Relaxed surfaces of NiIr5Li3Zn (Cm)

Miller indices refer to the conventional cell with roughly a = 9.7 Å, b = 2.7 Å, c = 10.1 Å, beta = 93.0°. A slab's termination, or an adsorbate's site, needn't be the most stable one. Unless it was free, the lattice is the bulk crystal's, which may come from another functional.

A (001) slab (20 Ir, 12 Li, 4 Ni and 4 Zn atoms), relaxed in PBEsol with the first 22 atoms held:
40
Lattice="2.6455 0 0 0 9.7078 0 0 0 34.8843" pbc="T T F"
Ir 1.323 2.529 13.155
Ir 0 7.383 13.155
Ir 0 4.795 13.396
Ir 1.323 9.648 13.396
Ir 0 1.336 15.213
Ir 1.323 6.19 15.213
Li 1.323 3.67 15.431
Li 0 8.524 15.431
Ni 1.323 0.405 17.169
Ni 0 5.259 17.169
Zn 0 2.674 17.442
Zn 1.323 7.528 17.442
Li 1.323 4.144 19.263
Li 0 8.998 19.263
Ir 1.323 1.584 19.399
Ir 0 6.438 19.399
Ir 0 2.59 21.338
Ir 1.323 7.444 21.338
Li 0 0.073 21.621
Li 1.323 4.927 21.621
Ir 1.323 1.7 23.437
Ir 0 6.554 23.437
Zn 0 2.232 7.018
Li 0 0.073 8.815
Li 1.323 4.947 8.804
Ir 1.323 2.46 9.109
Ir 0 7.296 9.172
Ir 0 3.424 11.058
Ir 1.323 8.275 11.088
Li 0 0.902 11.274
Li 1.323 5.756 11.258
Ir 0 3.936 23.709
Ir 1.323 8.788 23.681
Ir 0 0.517 25.428
Ir 1.323 5.379 25.442
Li 0 7.71 25.851
Li 1.323 2.827 26
Ni 1.323 9.644 27.363
Ni 0 5.569 27.473
Zn 1.323 7.44 28.213

A (001) slab (10 Ir, 6 Li, 2 Ni and 2 Zn atoms), relaxed in PBEsol with the first 10 atoms held:
20
Lattice="2.6455 0 0 -1.3228 4.8539 0 0 0 33.0633" pbc="T T F"
Ir 0 4.795 11.575
Ir 0 1.336 13.392
Li 1.323 3.67 13.61
Ni 1.323 0.405 15.348
Zn 0 2.674 15.621
Li 1.323 4.144 17.442
Ir 1.323 1.584 17.578
Ir 0 2.59 19.517
Li 0 0.073 19.8
Ir 1.323 1.7 21.616
Li 0 0.026 6.953
Ir 1.323 2.397 7.361
Ir 0 3.397 9.266
Li 0 0.873 9.423
Ir 1.323 2.522 11.34
Ir 0 3.964 21.859
Ir 0 0.492 23.676
Li 1.323 2.824 23.899
Ni 0 4.427 25.564
Zn 0 1.856 25.928

A (20-1) slab (15 Ir, 9 Li, 3 Ni and 3 Zn atoms), relaxed in PBEsol with the first 12 atoms held:
30
Lattice="2.6455 0 0 1.3228 11.0418 0 0 0 27.7501" pbc="T T F"
Li 2.646 6.767 11.55
Li 2.646 9.248 11.68
Ir 1.323 4.483 12.403
Li 1.323 1.947 12.636
Ni 1.323 10.791 13.482
Ir 1.323 8.285 13.767
Ir 2.646 6.113 13.997
Ir 2.646 3.432 14.425
Ir 1.323 1.232 15.062
Zn 2.646 9.71 15.495
Li 1.323 4.997 16.07
Li 1.323 7.479 16.2
Li 2.646 0.16 7.39
Li 2.646 3.593 8.006
Ir 2.646 6.255 7.972
Ni 1.323 1.473 9.14
Ir 2.646 10.044 9.266
Ir 1.323 7.903 9.425
Ir 1.323 5.125 9.849
Ir 2.646 3.007 10.553
Zn 2.646 0.393 11.043
Ir 2.646 2.719 16.924
Li 2.646 0.208 17.108
Ni 2.646 9.085 17.949
Ir 2.646 6.51 18.356
Ir 1.323 4.348 18.54
Ir 1.323 1.661 18.958
Ir 1.323 10.577 19.46
Zn 1.323 8.094 19.859
Li 2.646 3.244 20.477

A (100) slab (30 Ir, 18 Li, 6 Ni and 6 Zn atoms), relaxed in PBEsol with the first 22 atoms held:
60
Lattice="5.291 0 0 0 10.3155 0 0 0 28.8345" pbc="T T F"
Li 1.323 4.202 11.998
Li 3.968 4.202 11.998
Li 1.323 0.42 12.778
Li 3.968 0.42 12.778
Ir 0 6.32 12.955
Ir 2.646 6.32 12.955
Ni 0 2.597 13.722
Ni 2.646 2.597 13.722
Li 1.323 8.448 13.749
Li 3.968 8.448 13.749
Ir 1.323 4.621 14.492
Ir 3.968 4.621 14.492
Ir 0 0.469 15.076
Ir 2.646 0.469 15.076
Ir 0 6.769 15.516
Ir 2.646 6.769 15.516
Zn 1.323 2.507 16.005
Zn 3.968 2.507 16.005
Ir 1.323 8.933 16.234
Ir 3.968 8.933 16.234
Li 0 4.592 16.836
Li 2.646 4.592 16.836
Li 5.279 3.769 7.224
Li 2.646 0.552 7.925
Li 0 0.466 7.963
Ir 1.342 6.002 8.179
Ir 3.951 6.003 8.179
Li 0.002 8.142 8.914
Li 2.646 8.179 8.901
Ni 1.315 2.282 9.133
Ni 3.977 2.282 9.134
Ir 2.646 4.285 9.591
Ir 0.001 4.288 9.668
Ir 1.325 0.038 10.176
Ir 3.967 0.038 10.176
Ir 1.325 6.41 10.696
Ir 3.966 6.409 10.696
Zn 0 2.086 11.243
Zn 2.646 2.092 11.234
Ir 0 8.551 11.414
Ir 2.646 8.558 11.421
Li 0.001 0.836 17.642
Li 2.644 0.836 17.641
Ir 1.323 6.707 17.774
Ir 3.969 6.735 17.792
Ni 1.323 3.02 18.481
Ni 3.969 3.025 18.49
Li 2.656 8.874 18.573
Li 5.281 8.873 18.574
Ir 2.649 5.055 19.392
Ir 5.288 5.055 19.391
Ir 1.323 0.807 19.944
Ir 3.969 0.812 19.939
Ir 1.323 7.246 20.246
Ir 3.968 7.19 20.292
Zn 0 2.866 20.614
Zn 2.646 2.866 20.614
Ir 2.648 9.266 21.033
Ir 5.288 9.266 21.033
Li 1.317 5.247 21.742

A (201) slab (15 Ir, 9 Li, 3 Ni and 3 Zn atoms), relaxed in PBEsol with the first 10 atoms held:
30
Lattice="2.6455 0 0 -1.3228 11.7482 0 0 0 25.238" pbc="T T F"
Li 1.323 5.443 11.408
Li 1.323 0.852 11.562
Ir 0 3.177 11.561
Ir 0 8.119 11.656
Zn 1.323 10.358 11.663
Ir 1.323 6.908 13.474
Ir 1.323 2.262 13.662
Ir 0 4.641 13.71
Ni 0 0.1 13.793
Li 0 9.476 13.83
Li 0 3.296 6.967
Li 1.323 10.384 7.193
Ir 1.323 0.953 7.327
Ir 1.323 5.854 7.512
Zn 0 8.036 7.552
Ir 0 4.551 9.221
Ir 1.323 11.691 9.388
Ir 1.323 2.302 9.479
Ni 0 9.547 9.543
Li 1.323 7.139 9.643
Li 0 7.787 15.639
Li 0 3.204 15.792
Ir 1.323 5.542 15.786
Ir 1.323 10.438 15.913
Zn 1.323 0.927 15.964
Ir 0 9.199 17.682
Ni 1.323 2.546 17.827
Ir 0 4.656 17.868
Ir 1.323 6.975 17.906
Li 1.323 11.662 18.275

A (40-1) slab (25 Ir, 15 Li, 5 Ni and 5 Zn atoms), relaxed in PBEsol with the first 17 atoms held:
50
Lattice="2.6455 0 0 1.3228 20.8111 0 0 0 26.1123" pbc="T T F"
Li 1.323 18.363 10.945
Ir 1.323 8.223 11.077
Zn 1.323 12.06 11.758
Ni 1.323 1.9 11.956
Ir 1.323 5.699 12.076
Ir 2.646 16.319 12.273
Ir 2.646 20.326 12.779
Li 2.646 10.035 12.931
Li 2.646 13.894 13.051
Ir 2.646 3.69 13.176
Li 2.646 7.584 13.343
Ir 1.323 18.256 13.475
Zn 2.646 1.282 14.156
Ni 1.323 11.933 14.354
Ir 1.323 15.732 14.475
Ir 1.323 5.541 14.671
Ir 1.323 9.548 15.177
Ni 2.646 2.623 7.352
Ir 2.646 6.418 7.368
Ir 1.323 17.139 7.578
Ir 2.646 0.33 8.062
Li 1.323 11.2 8.194
Li 1.323 14.531 8.157
Ir 1.323 4.427 8.347
Li 1.323 8.372 8.538
Ir 2.646 19.068 8.615
Zn 1.323 2.029 9.471
Ir 2.646 16.406 9.629
Ni 2.646 12.694 9.719
Ir 2.646 6.304 9.883
Ir 2.646 10.27 10.291
Li 1.323 20.797 10.541
Li 2.646 3.895 10.642
Ir 1.323 14.499 10.774
Li 1.323 3.106 15.386
Li 2.646 20.063 15.371
Ir 2.646 13.739 15.631
Li 2.646 17.647 15.749
Ir 2.646 7.478 15.981
Zn 2.646 11.345 16.477
Ni 2.646 1.187 16.676
Ir 2.646 4.879 16.854
Ir 1.323 15.648 17.016
Li 1.323 9.238 17.626
Ir 1.323 19.514 17.627
Ir 1.323 2.936 17.842
Li 1.323 13.264 17.881
Li 1.323 6.556 18.134
Ir 2.646 17.449 18.246
Zn 1.323 0.575 18.733
